Relaxed point defects in Sr3Ga3SbSi2O14 (P321)

Each is one defect in a periodic cell, named by the atoms that it adds and removes. Nearby atoms may have rearranged, and its site needn't be the most stable one. Unless it was free, the lattice is the bulk crystal's, which may come from another functional.

One interstitial Fe atom (FeGa9O42Sb3Si6Sr9, charge +2, atomic moments summing to 3.9 μB), loosely relaxed in r2SCAN:
70
Lattice="8.2861 0 -5.0906 -4.143 7.176 -5.0906 4.143 7.176 5.0906" pbc="T T T"
Ga 4.96 9.003 -7.763
Ga 2.178 7.148 -7.691
Ga 4.957 5.304 -7.477
O 6.69 9.441 -6.98
O 1.083 8.409 -6.882
O 4.677 3.698 -6.659
O 3.125 6.153 -6.44
O 5.74 6.538 -6.283
O 4.026 8.784 -6.214
Sr -0.393 7.204 -5.379
Sr 2.425 4.016 -5.076
Sb -3.995 7.111 -5.101
Sb 4.194 7.198 -5.091
Sr 2.386 10.293 -5.079
Sr 6.468 11.22 -5.103
Sr 6.578 3.112 -5.047
Sr 7.841 7.21 -4.718
O 4.223 2.374 -4.029
O 4.053 5.578 -3.984
O 2.712 7.987 -4.044
O 0.05 9.604 -4.047
O 8.234 12.685 -3.983
O -2.494 7.815 -3.885
O 5.585 7.893 -3.914
O 8.27 9.602 -3.908
O 7.318 0.955 -3.797
O 8.71 3.405 -3.479
O 0.6 3.447 -3.355
O 6.849 5.163 -3.377
O 4.706 10.555 -3.378
O 2.724 12.237 -3.396
O 5.16 13.137 -3.419
O 9.358 5.876 -3.32
O 0.673 6.116 -3.262
O -1.562 4.994 -3.181
Si 8.301 4.793 -2.696
Si 4.206 11.971 -2.723
Ga 1.109 1.825 -2.553
Si -0.027 4.754 -2.609
Ga 5.196 5.415 -2.552
Ga 1.077 12.536 -2.577
Fe -1.128 7.163 -2.51
Ga 2.067 7.238 -2.505
Ga 5.144 8.968 -2.491
Si -0.061 9.634 -2.457
Si 4.247 2.401 -2.435
Si 8.257 9.518 -2.309
O 4.787 3.793 -1.753
O 0.607 8.248 -1.794
O 2.767 2.136 -1.749
O 9.162 8.29 -1.704
O 0.624 10.92 -1.729
O 6.76 9.315 -1.65
O 3.757 8.723 -1.294
O 2.767 6.226 -1.16
O 5.53 6.614 -1.213
O 1.57 13.614 -1.172
O -0.02 1.56 -1.13
O 8.285 4.735 -1.103
O 11.218 6.254 -1.134
O 4.248 11.998 -1.12
O 0.043 4.75 -1.019
Sr 2.367 4.056 0.01
Sr 7.672 7.143 0.018
Sb 4.075 7.202 -0.016
Sr 2.335 10.398 0.086
O 5.543 7.954 1.075
O 2.758 8.116 1.145
O 4.024 5.611 1.158
Ga 2.136 7.167 2.593

One interstitial Fe atom (FeGa9O42Sb3Si6Sr9, charge +4, atomic moments summing to 3.8 μB), loosely relaxed in r2SCAN:
70
Lattice="8.2861 0 -5.0906 -4.143 7.176 -5.0906 4.143 7.176 5.0906" pbc="T T T"
Ga 5.121 5.44 -7.675
Ga 1.975 7.183 -7.678
Ga 5.318 8.971 -7.644
O 4.671 3.855 -6.797
O 2.801 6.393 -6.238
O 5.589 6.454 -6.226
O 4.124 8.929 -6.245
Sr 2.217 10.413 -5.428
Sr 6.515 3.078 -5.162
Sr 7.836 7.111 -5.202
Sb 4.204 7.301 -5.206
Sr 2.366 4.079 -5.118
Sr -0.591 7.266 -5.114
Sr 6.444 11.106 -5.107
O 6.784 0.779 -4.099
O 4.115 2.491 -4.035
O 5.683 7.854 -4.028
O 0.009 9.665 -4.045
O 8.063 12.709 -3.974
O -2.767 7.783 -3.901
O 2.873 8.259 -3.935
O 8.287 9.536 -3.943
O 3.795 5.867 -3.787
O 0.575 3.461 -3.382
O 6.802 4.839 -3.331
O -1.511 5.046 -3.324
O 0.813 6.093 -3.333
O 9.114 6.082 -3.329
O 4.822 13.095 -3.284
O 9.099 3.489 -3.213
O 4.607 10.38 -3.137
O 2.509 11.446 -2.912
Ga 2.352 6.81 -2.777
Si -0.027 4.817 -2.678
Si 8.321 4.826 -2.637
Ga 5.194 5.386 -2.638
Fe 2.98 9.591 -2.615
Ga 10.331 7.242 -2.549
Si 0.016 9.626 -2.46
Si 4.097 11.896 -2.487
Si 4.079 2.449 -2.444
Ga 5.531 8.518 -2.374
Si 8.356 9.607 -2.35
O 1.46 8.857 -1.936
O 5.125 1.363 -1.768
O 4.498 3.914 -1.775
O -1.26 8.911 -1.762
O 2.641 2.119 -1.737
O 9.341 8.493 -1.649
O 6.918 9.318 -1.591
O 0.164 10.993 -1.595
O 5.517 6.76 -1.398
O 3.995 8.83 -1.265
O -0.138 1.552 -1.191
O 0.021 4.772 -1.082
O 2.732 6.358 -1.077
O 1.492 13.616 -1.149
O 8.225 4.887 -1.033
O 4.209 11.966 -0.918
Sr 2.325 4.05 -0.06
Sb 4.116 7.185 0.037
Sr 7.83 7.322 0.006
Sr 2.202 10.429 0.224
O 4.24 5.492 0.983
O 5.596 7.941 1.043
O 2.855 8.137 1.158
Ga 5.156 9.006 2.502
Ga 4.789 5.397 2.716
O 3.023 6.16 3.677
Sb 4.125 7.143 5.064

One interstitial Fe atom (FeGa9O42Sb3Si6Sr9, atomic moments summing to 3.8 μB), loosely relaxed in r2SCAN:
70
Lattice="8.2861 0 -5.0906 -4.143 7.176 -5.0906 4.143 7.176 5.0906" pbc="T T T"
Ga 4.943 8.997 -7.77
Ga 2.173 7.073 -7.718
Ga 4.895 5.324 -7.502
O 1.094 8.324 -6.862
O 4.727 3.687 -6.666
O 3.138 5.924 -6.704
O 5.873 6.6 -6.497
O 4.012 8.7 -6.231
Sr -0.502 7.211 -5.44
Sr 6.571 3.049 -5.1
Sr 2.399 4.066 -5.115
Sr 6.486 11.139 -5.093
Sb 4.404 7.18 -4.988
Sr 2.451 10.182 -5.011
Sr 7.96 7.235 -4.894
O 0.028 9.656 -4.155
O 8.339 12.601 -4.116
O 4.3 2.401 -3.996
O 5.843 8.176 -4.026
O -2.52 7.838 -3.945
O 8.372 9.593 -3.919
O 7.298 0.904 -3.828
O 3.13 8.213 -3.556
O 8.585 3.407 -3.484
O 2.674 12.208 -3.469
O 5.044 13.22 -3.522
O 0.628 3.405 -3.391
O 6.661 5.155 -3.4
O 0.654 6.078 -3.392
O 4.736 10.629 -3.377
O 9.211 5.892 -3.295
O -1.562 4.899 -3.231
O 3.26 5.362 -3.109
Si 4.166 12.029 -2.785
Si -0.028 4.717 -2.685
Si 8.133 4.791 -2.714
Fe -1.082 7.133 -2.651
Ga 1.111 1.809 -2.55
Ga 2.197 6.921 -2.595
Si -0.074 9.625 -2.561
Ga 4.991 5.318 -2.49
Ga 10.368 7.128 -2.49
Ga 5.056 8.966 -2.535
Si 4.294 2.364 -2.4
Si 8.27 9.517 -2.317
O 0.554 8.213 -1.978
O -1.629 9.596 -2.003
O 2.792 2.116 -1.759
O 0.648 10.89 -1.813
O 9.157 8.289 -1.67
O 6.771 9.328 -1.689
O 4.914 3.673 -1.641
O 1.528 13.617 -1.251
O 5.35 6.619 -1.233
O 4.186 12.111 -1.186
O 0.019 1.576 -1.096
O 0.088 4.733 -1.093
O 8.137 4.732 -1.121
O 11.147 6.238 -1.109
O 4.04 8.986 -0.977
O 2.432 6.591 -0.794
Sr 7.594 7.131 -0.079
Sr 2.349 4.122 -0.049
Sb 0.135 14.261 -0.046
Sb 4.028 7.323 0.068
Sr 2.295 10.425 0.052
O 3.904 5.668 1.197
O 5.597 7.816 1.187
O 2.868 8.248 1.38
Ga 5.192 5.354 2.446

One interstitial Fe atom (FeGa9O42Sb3Si6Sr9, charge -2, atomic moments summing to 3.8 μB), loosely relaxed in r2SCAN:
70
Lattice="8.2861 0 -5.0906 -4.143 7.176 -5.0906 4.143 7.176 5.0906" pbc="T T T"
Ga 2.25 6.933 -7.692
Ga 5.205 9.003 -7.564
Ga 5.163 5.34 -7.397
O 6.82 9.739 -6.835
O 4.873 3.635 -6.657
O 6.11 6.801 -6.731
O 3.983 8.631 -6.283
O 2.134 6.317 -5.929
Sr -0.27 7.005 -5.656
Sr 2.386 10.156 -5.227
Sb 3.975 6.929 -5.096
Sb -3.902 7.1 -5.081
Sr 6.623 2.965 -4.985
Sr 2.279 3.934 -5.033
Sr 6.574 11.379 -4.96
Sr 7.754 7.167 -4.922
O 4.172 2.491 -4.102
O -2.237 8.257 -3.963
O 0.157 9.895 -3.955
O 7.147 0.845 -3.914
O 2.835 8.102 -3.907
O 8.314 9.615 -3.941
O 5.558 7.55 -3.737
O 2.651 11.977 -3.58
O 4.766 10.467 -3.486
O 8.694 3.358 -3.354
O 6.77 5.081 -3.432
O 3.465 5.613 -3.375
O 9.248 5.876 -3.396
O 4.948 13.102 -3.377
O 0.592 3.389 -3.304
O -1.59 4.826 -3.344
O 0.633 6.069 -3.241
O 7.692 12.694 -3.135
Fe -0.869 7.387 -2.894
Si 4.097 11.81 -2.832
Si 8.23 4.784 -2.711
Si -0.103 4.679 -2.627
Ga 5.146 5.495 -2.582
Ga 2.191 7.008 -2.577
Ga 5.155 8.881 -2.572
Si 4.257 2.471 -2.503
Ga 10.367 7.09 -2.511
Si 0.066 9.797 -2.367
Si 8.298 9.546 -2.333
O 5.196 1.257 -1.974
O 2.785 2.315 -1.793
O 4.895 3.802 -1.807
O 0.734 8.372 -1.847
O 9.084 8.227 -1.748
O 6.771 9.406 -1.737
O 0.744 11.083 -1.598
O 3.85 8.71 -1.279
O 11.171 6.228 -1.155
O 3.974 11.743 -1.234
O 0.007 1.594 -1.096
O 8.232 4.826 -1.118
O 5.508 6.487 -1.091
O -0.092 4.701 -1.033
O 2.541 6.354 -0.896
Sr 7.664 7.148 0.031
Sb 4.063 7.224 0.019
Sr 2.32 3.983 0.064
Sr 2.392 10.23 0.067
O 5.561 8.181 0.866
O 3.976 5.656 1.202
O 2.822 8.137 1.269
Ga 5.297 5.402 2.434
Ga 5.337 8.788 2.597
O 5.935 6.909 3.214

One interstitial Fe atom (FeGa9O42Sb3Si6Sr9, charge -4, atomic moments summing to 2 μB), loosely relaxed in r2SCAN:
70
Lattice="8.2861 0 -5.0906 -4.143 7.176 -5.0906 4.143 7.176 5.0906" pbc="T T T"
Ga 5.083 5.439 -7.56
Ga 2.125 7.136 -7.606
Ga 5.275 8.897 -7.62
O 0.953 8.347 -6.779
O 5.845 6.896 -6.724
O 4.786 3.842 -6.627
O 3.135 6.094 -6.506
O 3.99 8.756 -6.315
Sr 8.035 7.172 -5.312
Sr 2.315 4.123 -5.151
Sr 6.524 2.953 -5.092
Sb 4.491 7.25 -5.08
Sr 2.426 10.256 -5.076
Sr -0.527 7.264 -5.034
Sr 6.471 11.095 -4.972
O 6.082 8.492 -4.436
O 2.661 8.001 -4.137
O -2.665 8.05 -4.118
O 0.072 9.712 -4.059
O 8.21 12.72 -3.987
O 7.052 0.908 -3.872
O 4.18 2.379 -3.934
O 8.487 9.764 -3.894
O 6.658 4.737 -3.463
O 2.622 12.296 -3.481
O 0.6 3.366 -3.4
O 4.597 10.633 -3.359
O 5.05 13.215 -3.435
O 8.808 3.383 -3.337
O -1.599 4.818 -3.347
O 0.674 5.979 -3.281
O 8.962 6.029 -3.271
O 3.39 5.263 -3.22
Si 4.098 12.045 -2.759
Si -0.122 4.672 -2.688
Si 8.129 4.739 -2.708
Ga 5.119 5.384 -2.572
Ga 2.269 6.632 -2.551
Ga 5.569 8.53 -2.628
Fe 3.292 8.678 -2.524
Si 0.105 9.751 -2.451
Si 4.198 2.409 -2.332
Si 8.432 9.636 -2.311
O 6.093 6.825 -1.94
O -1.431 9.633 -1.876
O 1.009 8.589 -1.775
O 0.693 11.125 -1.795
O 2.695 2.21 -1.685
O 9.302 8.41 -1.674
O 6.912 9.464 -1.71
O 4.845 3.743 -1.609
O -0.155 1.534 -1.224
O 4.124 12.177 -1.153
O -0.154 4.56 -1.097
O 8.117 4.733 -1.104
O 1.49 13.674 -1.094
O 10.969 6.271 -0.984
O 4.119 9.019 -0.942
O 2.055 6.198 -0.737
Sr 7.672 7.152 -0.076
Sb 3.888 7.049 -0.045
Sr 2.28 10.367 -0.03
Sb 0.002 14.33 -0.009
Sr 2.264 3.958 0.11
O 2.75 8.15 1.186
O 5.574 7.567 1.395
O 3.527 5.674 1.589
Ga 5.172 5.628 2.446
Ga 2.115 7.027 2.521
Ga 5.218 8.936 2.528

One interstitial Fe atom (FeGa9O42Sb3Si6Sr9, charge -3, atomic moments summing to 3 μB), loosely relaxed in r2SCAN:
70
Lattice="8.2861 0 -5.0906 -4.143 7.176 -5.0906 4.143 7.176 5.0906" pbc="T T T"
Ga 2.102 7.08 -7.638
Ga 5.332 8.882 -7.594
Ga 5.055 5.443 -7.546
O 0.928 8.31 -6.828
O 5.836 6.87 -6.664
O 4.769 3.829 -6.642
O 3.14 6.104 -6.502
O 4.036 8.781 -6.286
Sr 8.062 7.288 -5.324
Sr 2.407 10.263 -5.178
Sr 6.516 2.95 -5.116
Sr 2.31 4.097 -5.147
Sb 4.489 7.24 -5.083
Sr -0.562 7.271 -5.061
Sb 8.267 14.31 -5.095
Sr 6.43 11.073 -4.966
O 6.008 8.472 -4.322
O -2.69 7.998 -4.081
O 2.62 8.019 -4.085
O 0.039 9.721 -4.067
O 4.138 2.381 -3.958
O 8.189 12.694 -3.983
O 7.002 0.886 -3.892
O 8.477 9.719 -3.912
O 2.605 12.298 -3.506
O 5.092 13.08 -3.463
O 0.591 3.389 -3.384
O 6.698 4.654 -3.407
O 8.967 3.408 -3.278
O -1.607 4.831 -3.293
O 0.645 6.012 -3.287
O 8.96 6.052 -3.304
O 4.464 10.53 -3.324
O 3.386 5.307 -3.231
Si 4.056 12.005 -2.761
Si -0.117 4.699 -2.659
Si 8.192 4.737 -2.699
Ga 2.26 6.693 -2.65
Ga 5.127 5.339 -2.602
Ga 5.547 8.492 -2.513
Fe 3.216 8.951 -2.528
Si 0.146 9.741 -2.468
Si 4.165 2.38 -2.357
Si 8.426 9.621 -2.322
O 6.057 6.785 -1.919
O 1.196 8.631 -1.865
O -1.312 9.432 -1.773
O 0.685 11.124 -1.803
O 2.676 2.186 -1.683
O 9.302 8.404 -1.674
O 6.916 9.453 -1.704
O 4.792 3.724 -1.631
O -0.165 1.524 -1.21
O 4.089 12.17 -1.164
O -0.103 4.582 -1.068
O 8.166 4.751 -1.092
O 1.474 13.65 -1.081
O 10.974 6.245 -1.014
O 4.214 9.099 -0.962
O 2.1 6.326 -0.832
Sr 7.694 7.133 -0.068
Sr 2.273 4.031 0.026
Sb 3.918 7.09 -0.026
Sr 2.29 10.426 0.023
O 2.766 8.184 1.191
O 5.57 7.57 1.413
O 3.538 5.694 1.541
Ga 5.163 5.635 2.443
Ga 2.107 7.046 2.517
Ga 5.193 8.946 2.536

One interstitial Fe atom (FeGa9O42Sb3Si6Sr9, charge -1, atomic moments summing to 3 μB), loosely relaxed in r2SCAN:
70
Lattice="8.2861 0 -5.0906 -4.143 7.176 -5.0906 4.143 7.176 5.0906" pbc="T T T"
Ga 2.132 7.086 -7.692
Ga 5.128 8.903 -7.688
Ga 4.914 5.377 -7.545
O 5.724 6.969 -6.911
O 0.956 8.247 -6.835
O 3.136 5.97 -6.673
O 4.728 3.767 -6.592
O 3.976 8.735 -6.238
Sr -0.599 7.247 -5.248
Sr 2.366 4.112 -5.11
Sr 6.578 3.05 -5.02
Sb 4.499 7.206 -5.048
Sr 2.46 10.189 -4.977
Sr 6.454 11.165 -5.018
Sr 8.205 7.415 -4.718
O -2.703 8.176 -4.266
O 5.915 8.291 -4.082
O 0.1 9.62 -4.127
O 8.365 12.652 -4.145
O 7.052 0.855 -3.961
O 4.209 2.333 -3.979
O 8.382 9.766 -3.868
O 3.187 8.122 -3.644
O 0.57 3.364 -3.467
O 2.671 12.292 -3.472
O 5.081 13.149 -3.511
O 6.72 5.174 -3.392
O 8.558 3.341 -3.337
O 3.421 5.363 -3.283
O 0.742 5.976 -3.317
O 4.63 10.607 -3.336
O 9.276 5.837 -3.23
O -1.57 4.82 -3.147
Si 4.132 12.041 -2.755
Si 8.164 4.773 -2.654
Si -0.03 4.64 -2.624
Ga 2.313 6.826 -2.648
Ga 1.067 1.816 -2.547
Ga 5.063 5.282 -2.491
Ga 5.076 8.951 -2.547
Si 0.013 9.603 -2.528
Si 4.226 2.329 -2.382
Fe -0.774 7.029 -2.361
Ga 10.416 7.184 -2.435
Si 8.267 9.614 -2.273
O -1.541 9.733 -1.981
O 0.738 8.257 -1.896
O 0.779 10.884 -1.836
O 2.709 2.179 -1.727
O 4.948 3.621 -1.68
O 9.089 8.3 -1.717
O 6.751 9.418 -1.685
O 5.384 6.628 -1.268
O 1.485 13.712 -1.276
O 4.136 12.134 -1.154
O 0.158 4.424 -1.054
O 8.099 4.78 -1.059
O 11.131 6.136 -1.139
O 3.982 8.906 -1.047
O 2.524 6.363 -0.89
Sr 7.602 7.144 -0.023
Sb 4.002 7.257 0.028
Sr 2.352 10.435 0.053
Sr 2.302 4.002 0.161
O 3.941 5.633 1.181
O 5.52 7.843 1.154
O 2.618 8.127 1.155
Ga 5.194 5.379 2.473
O 3.811 8.602 3.69
Sb 4.178 7.137 5.009

One interstitial Fe atom (FeGa9O42Sb3Si6Sr9, charge +1, atomic moments summing to 2.9 μB), loosely relaxed in r2SCAN:
70
Lattice="8.2861 0 -5.0906 -4.143 7.176 -5.0906 4.143 7.176 5.0906" pbc="T T T"
Ga 2.156 7.166 -7.679
Ga 5.071 9.02 -7.721
Ga 5.017 5.32 -7.49
O 6.712 9.635 -6.974
O 1.059 8.423 -6.858
O 4.663 3.716 -6.669
O 3.068 6.179 -6.406
O 5.713 6.527 -6.247
O 4.047 8.791 -6.224
Sr -0.439 7.22 -5.316
Sr 6.577 3.092 -5.063
Sr 2.398 4.045 -5.072
Sb -4.02 7.121 -5.087
Sb 4.193 7.199 -5.093
Sr 2.376 10.297 -5.095
Sr 6.475 11.247 -5.077
Sr 7.815 7.185 -4.806
O 0.063 9.662 -4.076
O 4.197 2.38 -4.017
O 2.748 8.033 -4.021
O 8.224 12.692 -3.957
O 4.007 5.602 -3.947
O -2.537 7.823 -3.891
O 5.588 7.881 -3.899
O 8.263 9.586 -3.911
O 7.22 0.943 -3.846
O 8.696 3.389 -3.466
O 0.572 3.408 -3.392
O 6.833 5.141 -3.394
O 4.711 10.57 -3.373
O 2.719 12.246 -3.418
O 5.138 13.15 -3.411
O 9.331 5.888 -3.329
O 0.788 6.017 -3.308
O -1.555 4.931 -3.207
Si 8.29 4.788 -2.705
Si 4.188 11.983 -2.724
Ga 1.086 1.819 -2.553
Si -0.021 4.734 -2.617
Ga 5.193 5.417 -2.559
Ga 1.083 12.535 -2.569
Fe -0.977 7.109 -2.538
Ga 2.075 7.202 -2.535
Ga 5.152 8.98 -2.498
Si -0.044 9.637 -2.482
Si 4.219 2.405 -2.423
Si 8.262 9.523 -2.311
O 4.757 3.803 -1.751
O 0.638 8.256 -1.83
O 0.717 10.895 -1.756
O 2.74 2.143 -1.739
O 9.182 8.311 -1.693
O 6.768 9.311 -1.645
O 3.817 8.736 -1.257
O -0.068 1.537 -1.16
O 5.538 6.569 -1.184
O 1.549 13.62 -1.165
O 8.267 4.753 -1.11
O 2.762 6.249 -1.137
O 11.203 6.236 -1.13
O 4.213 11.998 -1.123
O 0.09 4.63 -1.03
Sr 2.365 4.059 0.026
Sb 4.085 7.199 -0.003
Sr 7.678 7.15 0.011
Sr 2.354 10.373 0.082
O 5.559 7.923 1.097
O 4.006 5.619 1.185
O 2.77 8.113 1.156
Ga 2.134 7.161 2.594

One interstitial Fe atom (FeGa9O42Sb3Si6Sr9, charge +3, atomic moments summing to 4.8 μB), loosely relaxed in r2SCAN:
70
Lattice="8.2861 0 -5.0906 -4.143 7.176 -5.0906 4.143 7.176 5.0906" pbc="T T T"
Ga 4.91 8.984 -7.774
Ga 2.193 7.151 -7.7
Ga 4.885 5.33 -7.449
O 6.667 9.345 -6.999
O 1.119 8.434 -6.906
O 4.708 3.705 -6.657
O 3.198 6.165 -6.463
O 5.784 6.607 -6.3
O 4.016 8.79 -6.204
Sr -0.37 7.215 -5.433
Sr 2.429 4.01 -5.064
Sb 4.192 7.234 -5.05
Sr 2.376 10.314 -5.076
Sr 6.451 11.187 -5.1
Sr 6.587 3.103 -5.045
Sr 7.877 7.221 -4.655
O 2.677 7.984 -4.051
O 0.03 9.569 -4.056
O 4.247 2.386 -4.047
O 4.072 5.589 -4.002
O 8.241 12.666 -3.991
O -2.446 7.745 -3.856
O 5.594 7.908 -3.901
O 8.272 9.618 -3.906
O 7.399 0.94 -3.777
O 8.715 3.392 -3.486
O 6.865 5.166 -3.376
O 4.713 10.551 -3.367
O 2.737 12.236 -3.387
O 5.174 13.139 -3.41
O 0.554 3.456 -3.343
O 9.381 5.848 -3.309
O 0.634 6.15 -3.264
O -1.567 5.126 -3.141
Si 8.311 4.778 -2.69
Si 4.219 11.965 -2.716
Ga 1.109 1.821 -2.56
Si -0.024 4.774 -2.594
Ga 5.212 5.426 -2.561
Ga 1.083 12.515 -2.589
Si 4.261 2.417 -2.454
Fe -1.204 7.133 -2.522
Ga 2.068 7.254 -2.492
Ga 5.141 8.966 -2.462
Si -0.085 9.608 -2.469
Si 8.261 9.529 -2.306
O 2.78 2.125 -1.778
O 4.778 3.811 -1.758
O 0.527 8.189 -1.798
O 9.154 8.284 -1.714
O 0.597 10.89 -1.743
O 6.765 9.335 -1.642
O 3.704 8.716 -1.312
O 2.745 6.224 -1.154
O 5.51 6.654 -1.239
O 1.587 13.58 -1.175
O 0.017 1.548 -1.109
O 8.284 4.717 -1.097
O 11.207 6.241 -1.129
O 4.268 12.004 -1.111
O 0.035 4.776 -1.009
Sr 2.376 4.056 -0.002
Sr 7.663 7.136 0.01
Sb 4.055 7.206 -0.014
Sb 0.159 14.245 -0.043
Sr 2.324 10.428 0.101
O 4.037 5.605 1.146
O 5.533 7.976 1.054
O 2.751 8.121 1.153
Ga 2.137 7.16 2.594
